Relaxed crystal structures

Sr4MnO5 (Pmn21), relaxed in r2SCAN:
{"group": "Pmn2_1", "cell": {"a": 3.656, "b": 24.167, "c": 3.668}, "sites": [["Mn", "2a", 0, 0.039, 0.11], ["O", "2a", 0, 0.1272, 0.0599], ["Sr", "2a", 0, 0.2337, 0.0684], ["O", "2a", 0, 0.3401, 0.0663], ["Sr", "2a", 0, 0.4467, 0.0664], ["O", "2a", 0, 0.9664, 0.8518], ["Sr", "2a", 0, 0.8731, 0.0783], ["O", "2a", 0, 0.766, 0.0651], ["Sr", "2a", 0, 0.6598, 0.0667], ["O", "2a", 0, 0.5532, 0.0664]]}

Sr7Mn2O10 (R-3m), relaxed in r2SCAN:
{"group": "R-3m", "cell": {"a": 3.627, "c": 78.751}, "sites": [["Sr", "3a", 0, 0, 0], ["Sr", "6c", 0, 0, 0.3713], ["Sr", "6c", 0, 0, 0.2574], ["Sr", "6c", 0, 0, 0.114], ["Mn", "6c", 0, 0, 0.1806], ["O", "6c", 0, 0, 0.3143], ["O", "6c", 0, 0, 0.057], ["O", "6c", 0, 0, 0.4283], ["O", "6c", 0, 0, 0.203], ["O", "6c", 0, 0, 0.1557]]}
